Relaxed structures: amorphous Ta45Al35Y20 oxide

A learned potential made each cell by melting and quenching, and set its density. DFT then relaxed only the atoms.

A cell of the glass (Al9O51Ta12Y5), relaxed in r2SCAN:
77
Lattice="10.068 0 0 0 10.068 0 0 0 10.068" pbc="T T T"
Al 0.968 5.224 0.024
O 1.753 1.386 0.178
Ta 9.729 8.459 0.481
O 8.442 0.235 0.589
O 0.433 3.65 0.625
O 7.763 5.09 0.595
O 0.401 6.709 0.843
O 4.855 7.008 0.885
O 5.968 10.027 1.081
Ta 4.196 5.167 1.316
Al 1.056 2.291 1.516
Ta 4.169 8.796 1.473
O 7.547 2.846 1.746
O 4.347 3.255 1.699
Ta 7.177 0.972 2.05
O 2.596 8.136 1.973
O 3.611 0.526 2.088
O 2.801 5.498 2.432
O 10.035 8.759 2.409
O 9.803 1.61 2.498
Ta 7.739 4.736 2.576
O 5.669 5.309 2.693
O 9.591 4.778 2.934
O 2.016 2.605 2.967
O 7.687 6.669 3.046
Ta 3.921 2.049 3.112
Y 1.098 6.841 3.183
O 5.21 8.495 3.18
Al 9.73 0.103 3.385
O 5.842 1.458 3.45
O 7.955 10.065 3.527
Ta 5.987 6.989 3.85
Y 0.129 3.156 4.266
O 7.455 4.069 4.417
O 3.93 3.463 4.593
O 2.184 8.244 4.699
O 0.614 0.519 4.819
O 3.544 0.805 4.773
O 4.504 6.271 4.921
O 1.501 4.906 4.992
O 9.909 6.963 5.259
Y 6.746 0.397 5.44
O 6.827 7.812 5.353
Ta 3.368 4.93 5.507
O 8.543 1.883 5.625
Ta 2.293 9.813 5.562
Al 8.489 7.738 5.992
Al 7.639 3.413 6.114
O 9.45 4.099 6.199
O 8.652 9.426 6.286
O 6.093 2.312 6.531
Al 9.508 0.809 6.747
Ta 0.267 5.651 6.728
O 4.18 4.328 7.144
O 2.267 5.904 7.143
O 1.233 0.728 7.209
O 3.337 9.346 7.178
O 8.63 6.595 7.31
O 7.213 4.12 7.805
O 6.241 9.576 8.008
Ta 5.352 2.921 8.218
O 4.863 6.985 8.152
Al 4.709 8.725 8.155
O 8.72 1.273 8.267
O 3.801 1.798 8.413
Al 3.706 5.62 8.371
O 0.109 5.04 8.569
Ta 2.366 0.425 8.828
Y 6.976 6.21 8.922
Al 7.381 0.365 9.107
O 0.934 9.117 9.339
O 6.513 1.987 9.386
O 5.07 4.585 9.413
Y 8.541 3.262 9.568
O 3.757 9.289 9.611
O 8.206 7.92 9.692
O 2.728 5.362 9.851

A cell of the glass (Al10O54Ta12Y6), relaxed in r2SCAN:
82
Lattice="10.2829 0 0 0 10.2829 0 0 0 10.2829" pbc="T T T"
Ta 9.454 7.793 0.434
O 5.461 3.166 0.454
O 2.095 0.909 0.59
O 7.439 0.718 0.812
Ta 6.961 4.649 0.84
O 7.64 7.814 0.821
O 9.986 9.677 0.834
O 4.846 0.368 0.886
O 9.93 1.926 1.099
O 5.352 5.75 1.051
O 2.152 3.639 1.163
O 8.596 5.239 1.475
Ta 5.85 1.78 1.718
O 10.211 7.399 2.04
O 7.286 3.176 2.098
Ta 0.819 0.342 2.195
Y 6.621 9.109 2.167
Al 4.706 6.418 2.598
Y 9.383 3.538 2.704
O 4.665 8.201 2.781
O 2.17 9.526 2.842
O 3.144 5.723 2.937
O 4.551 2.392 3.034
O 1.124 1.935 3.298
O 6.342 0.743 3.361
O 9.797 0.03 3.573
Y 2.693 3.606 3.565
Y 1.18 6.72 3.574
O 6.021 5.997 3.706
O 7.752 8.261 3.834
Al 3.589 9.137 3.838
O 0.671 4.63 3.995
Al 5.216 1.521 4.644
O 9.067 2.61 4.726
O 8.626 5.385 4.74
Al 0.199 1.371 4.917
O 0.155 8.137 4.892
Al 8.962 9.099 4.854
O 4.149 0.057 5.006
Ta 7.289 6.629 4.964
O 2.743 7.949 4.95
O 6.439 2.901 5.414
O 3.955 2.739 5.492
Al 9.967 4.148 5.578
O 1.415 0.267 5.707
O 5.46 8.019 5.659
O 3.817 5.408 5.756
O 8.966 0.383 5.88
O 0.928 2.791 5.918
Al 1.383 8.829 5.883
Al 3.98 7.111 5.972
O 8.186 7.997 6.239
O 6.22 0.665 6.253
Ta 5.206 4.213 6.308
Ta 7.848 1.845 6.392
O 6.505 5.62 6.468
Y 2.548 1.758 6.906
O 0.025 5.323 6.928
O 8.607 3.545 7.034
Ta 5.13 9.486 7.019
O 3.717 8.086 7.409
O 1.161 8.364 7.51
O 4.921 3.78 8.005
Al 7.998 8.15 7.957
O 6.385 8.849 8.167
O 3.957 0.291 8.256
O 7.863 1.381 8.289
Ta 9.174 4.927 8.346
O 3.044 5.932 8.758
O 8.555 6.697 8.803
Ta 2.203 7.563 8.847
O 0.188 1.356 8.942
O 2.53 2.81 8.876
O 8.924 9.206 9.034
O 7.495 4.341 9.39
O 0.034 4.108 9.561
Ta 8.877 0.69 9.76
O 0.661 6.96 9.779
Y 3.813 4.362 9.918
Al 3.51 0.066 10.059
O 2.993 8.69 10.09
Ta 1.17 2.621 10.154

A cell of the glass (Al9O51Ta12Y5), relaxed in r2SCAN:
77
Lattice="10.068 0 0 0 10.068 0 0 0 10.068" pbc="T T T"
O 4.771 9.379 0.015
O 9.358 1.539 0.143
O 1.703 8.852 0.15
O 0.221 6.663 0.249
O 7.161 9.736 0.36
O 8.611 4.492 0.462
Ta 2.987 10.025 0.789
Al 6.966 3.929 1.038
O 5.245 6.875 1.012
Al 8.132 0.854 1.279
O 7.83 7.651 1.408
O 5.244 3.627 1.518
Ta 8.799 6.062 1.49
O 7.174 2.252 1.571
O 1.744 4.774 1.592
Ta 6.073 8.573 1.702
O 3.839 1.483 1.898
O 1.613 0.686 2.063
O 7.115 5.278 2.24
Al 5.512 1.977 2.333
Y 4.131 5.251 2.281
O 3.791 8.835 2.258
O 6.078 0.187 2.658
O 8.751 0.153 2.76
Al 0.323 0.348 3.202
O 9.477 5.921 3.227
Al 2.633 1.746 3.279
O 2.726 6.701 3.3
O 6.271 7.839 3.455
O 2.992 3.465 3.808
Ta 2.874 8.574 3.94
Y 1.322 5.204 3.994
O 0.952 8.972 4.009
O 0.671 1.87 4.082
O 5.434 2.267 4.139
O 3.128 0.39 4.377
O 5.174 5.067 4.384
Y 7.35 5.844 4.397
O 8.233 3.565 4.597
Y 7.1 9.576 4.639
Ta 4.593 3.5 5.227
O 8.26 7.748 5.348
O 3.856 7.903 5.416
Ta 9.437 2.554 5.455
O 1.294 6.901 5.621
O 8.858 0.663 5.688
O 0.638 3.99 5.76
Y 0.028 8.727 6.111
O 3 4.983 6.358
O 3.183 2.469 6.484
O 5.767 3.435 6.67
Ta 2.834 6.857 6.716
O 7.295 5.682 6.756
O 6.723 8.881 6.889
O 2.163 9.175 6.949
Al 1.828 3.578 6.99
Al 7.718 7.346 7.161
O 0.885 1.852 7.262
O 8.588 3.026 7.347
Ta 2.896 0.764 7.409
Al 7.138 4.106 7.509
O 4.701 0.305 7.614
O 4.495 6.806 7.792
O 9.33 7.479 7.841
O 7.409 0.954 8.302
Ta 9.31 1.353 8.406
O 1.842 6.89 8.415
O 10.002 9.703 8.371
Ta 6.206 9.602 8.596
O 1.461 4.049 8.662
O 6.687 7.576 8.911
Al 0.494 8.026 9.077
O 2.746 1.051 9.232
O 6.408 4.573 9.174
Ta 5.375 6.187 9.285
Ta 1.73 5.373 9.9
O 3.622 5.468 9.922

A cell of the glass (Al9O51Ta12Y5), relaxed in r2SCAN:
77
Lattice="10.068 0 0 0 10.068 0 0 0 10.068" pbc="T T T"
O 8.544 8.125 0.648
O 9.907 1.78 0.733
O 1.837 4.082 0.739
Ta 9.215 9.992 0.684
Al 6.691 1.997 0.824
Al 3.473 3.162 0.805
O 3.452 9.772 0.969
O 7.311 0.345 1.108
O 4.941 1.882 1.11
Y 2.261 7.803 1.096
O 0.351 6.428 1.152
O 4.614 4.535 1.367
O 4.584 7.175 1.462
Y 6.627 8.086 1.658
O 7.441 3.181 1.865
Al 1.079 5.047 1.995
Ta 4.127 0.797 2.49
O 3.162 2.671 2.643
O 9.739 9.979 2.612
O 2.595 5.709 2.685
O 6.644 5.76 2.661
O 9.945 4.02 2.818
Ta 4.502 5.747 2.757
O 5.268 9.427 2.964
Ta 7.927 4.436 3.151
Y 0.679 1.902 3.327
O 1.98 8.047 3.397
O 7.817 8.333 3.396
O 2.527 0.534 3.532
O 5.195 1.792 4.039
O 8.916 5.955 4.215
O 8.539 1.48 4.281
Ta 8.718 9.61 4.342
O 4.584 4.639 4.44
Al 3.843 2.948 4.462
O 5.178 7.133 4.462
O 7.202 3.628 4.604
Al 5.472 8.919 4.658
Al 6.847 1.815 4.943
O 1.978 3.116 4.88
Ta 2.179 9.067 4.853
O 6.864 9.949 5.126
O 0.572 0.088 5.181
O 3.954 9.345 5.423
O 9.104 8.34 5.856
Ta 8.91 6.456 5.954
Ta 5.155 5.88 6.059
O 7.118 6.256 6.231
O 4.074 2.766 6.294
Ta 1.867 4.262 6.386
O 0.226 5.129 6.355
O 3.155 5.575 6.372
O 1.794 7.913 6.42
O 6.874 1.986 6.764
O 4.755 7.281 7.275
O 5.616 4.654 7.43
Al 3.089 7.82 7.706
Ta 5.18 2.619 7.83
Y 0.321 9.144 7.771
Al 8.048 1.699 8.114
O 9.684 2.33 8.055
O 1.863 3.564 8.056
O 9.406 7.05 8.138
O 2.534 9.432 8.244
O 4.62 0.996 8.509
O 8.65 0.132 8.762
O 6.885 2.444 9.205
O 4.261 3.591 9.22
O 3.013 6.907 9.228
Al 3.218 0.462 9.416
Y 4.909 5.698 9.42
Ta 0.66 3.01 9.513
O 9.524 4.536 9.656
Ta 8.96 6.375 9.828
O 7.092 6.194 9.932
O 2.346 1.878 9.963
O 0.713 9.137 10.052

A cell of the glass (Al10O54Ta12Y6), relaxed in r2SCAN:
82
Lattice="10.2829 0 0 0 10.2829 0 0 0 10.2829" pbc="T T T"
Ta 3.832 5.673 0.284
O 5.55 8.936 0.469
Ta 7.817 2.935 0.579
O 8.038 9.268 0.564
Al 6.912 7.73 0.746
O 5.789 5.962 0.778
Al 6.677 0.073 0.937
O 8.926 4.423 1.201
Y 9.905 0.087 1.294
O 3.748 4.112 1.281
O 3.222 6.826 1.645
O 8.194 1.553 1.818
O 6.306 3.588 1.797
Y 3.575 9.177 1.825
O 10.055 6.731 1.926
O 1.046 1.627 1.987
O 4.195 1.134 2.081
O 1.337 8.969 2.126
Al 6.396 5.4 2.5
O 6.904 7.326 2.488
Ta 4.563 2.841 2.614
O 6.57 10.15 2.73
Al 9.454 5.232 2.81
O 0.791 4.54 3.21
Ta 0.271 7.952 3.362
O 9.326 9.299 3.444
Ta 0.984 2.59 3.526
O 3.016 3.306 3.617
O 5.044 5.048 3.628
O 7.831 5.028 3.573
Y 2.913 5.593 3.634
O 4.565 8.459 3.719
Ta 6.362 8.621 3.943
Y 7.55 1.474 4.034
O 9.494 2.399 4.023
O 5.653 2.646 4.253
O 9.641 6.481 4.467
O 1.889 7.502 4.476
O 1.642 1.584 4.975
O 6.98 7.279 5.089
O 6.815 10.026 5.344
Al 5.154 4.07 5.375
Ta 8.138 5.775 5.556
O 3.647 5.044 5.856
O 8.762 4.008 6.23
O 6.399 5.03 6.218
Al 2.089 7.861 6.222
O 0.751 8.95 6.49
Al 1.448 1.861 6.635
O 4.843 2.89 6.792
O 3.575 8.488 6.987
O 1.785 6.387 7.121
Al 6.904 10.237 7.116
O 10.041 1.558 7.211
O 8.393 6.644 7.227
O 1.779 3.434 7.296
O 7.227 1.75 7.368
O 2.035 0.565 7.623
Ta 2.805 4.908 7.598
O 8.538 9.706 7.679
Ta 8.79 2.944 7.834
O 5.316 0.323 7.973
O 6.468 8.408 7.958
Ta 0.174 9.863 7.99
Y 6.37 5.76 8.38
Al 8.281 8.04 8.388
Ta 5.372 2.306 8.455
Ta 4.575 8.798 8.515
O 9.546 4.418 8.711
O 4.429 4.537 8.741
O 10.06 8.182 8.942
O 6.965 3.653 8.999
O 4.503 6.978 9.078
Al 2.512 0.761 9.295
O 3.719 2.003 9.321
O 2.141 5.497 9.565
O 0.846 0.28 9.73
O 8.978 2.04 9.66
O 7.849 6.891 9.735
O 3.3 9.54 9.767
Y 10.139 6.039 9.928
O 6.34 1.53 10.257

A cell of the glass (Al9O51Ta12Y5), relaxed in r2SCAN:
77
Lattice="10.068 0 0 0 10.068 0 0 0 10.068" pbc="T T T"
O 4.445 0.23 0.115
Al 9.27 3.216 0.133
O 2.227 7.694 0.174
Al 6.211 0.111 0.453
O 0.688 4.124 0.528
O 5.986 3.771 0.753
Al 3.159 9.168 0.836
O 8.463 6.893 1.062
O 8.309 2.302 1.271
O 3.81 5.364 1.336
O 7.788 9.463 1.25
Y 1.631 5.822 1.413
Al 5.039 6.659 1.373
O 4.559 8.294 1.601
O 6.212 1.01 2.102
Ta 6.666 2.979 2.31
O 2.763 9.886 2.433
O 0.187 0.617 2.479
Ta 8.395 0.574 2.634
O 6.156 6.368 2.678
O 7.923 4.444 2.788
Ta 8.163 6.27 2.81
O 4.971 3.078 3.198
O 0.059 6.349 3.208
O 2.298 2.611 3.394
Y 4.722 9.592 3.467
Ta 1.667 0.811 3.755
O 7.835 2.105 3.785
O 2.442 5.481 3.82
O 8.107 9.543 4.08
Ta 3.532 3.915 4.157
O 7.603 6.963 4.532
O 4.757 7.9 4.542
O 1.272 8.638 4.455
Al 5.809 6.573 4.66
Ta 1.233 6.876 4.848
O 3.298 0.568 4.919
O 5.183 4.869 4.93
O 0.535 1.322 5.141
Y 8.872 2.567 5.755
O 3.326 3.201 5.86
O 9.796 6.776 5.988
Y 8.433 8.561 5.984
O 7.841 4.643 6.283
Al 3.29 1.503 6.375
O 6.564 2.463 6.356
Al 6.095 4.366 6.425
O 2.351 6.606 6.381
O 5.964 6.398 6.605
O 0.168 4.055 6.825
O 6.396 9.109 6.883
O 8.494 0.642 6.969
Ta 6.586 0.926 7.469
O 4.553 1.04 7.537
Ta 9.014 5.44 7.602
O 1.302 8.846 7.619
O 2.123 1.523 7.698
O 5.394 4.176 8.01
Ta 5.809 7.524 8.091
O 4.008 7.975 8.125
O 8.054 7.144 8.189
Ta 2.178 7.228 8.218
Y 1.566 3.743 8.47
O 0.616 6.088 8.499
Ta 0.624 0.306 8.672
O 3.032 5.415 8.852
O 8.545 4.372 9.044
Al 3.502 1.189 9.055
O 10.022 2.066 9.059
O 6.751 1.29 9.238
O 9.486 9.242 9.417
O 6.551 8.73 9.457
O 3.46 2.883 9.576
Ta 4.581 4.442 9.629
O 5.549 6.33 9.705
O 2.052 0.264 9.878
Al 8.19 8.18 9.947
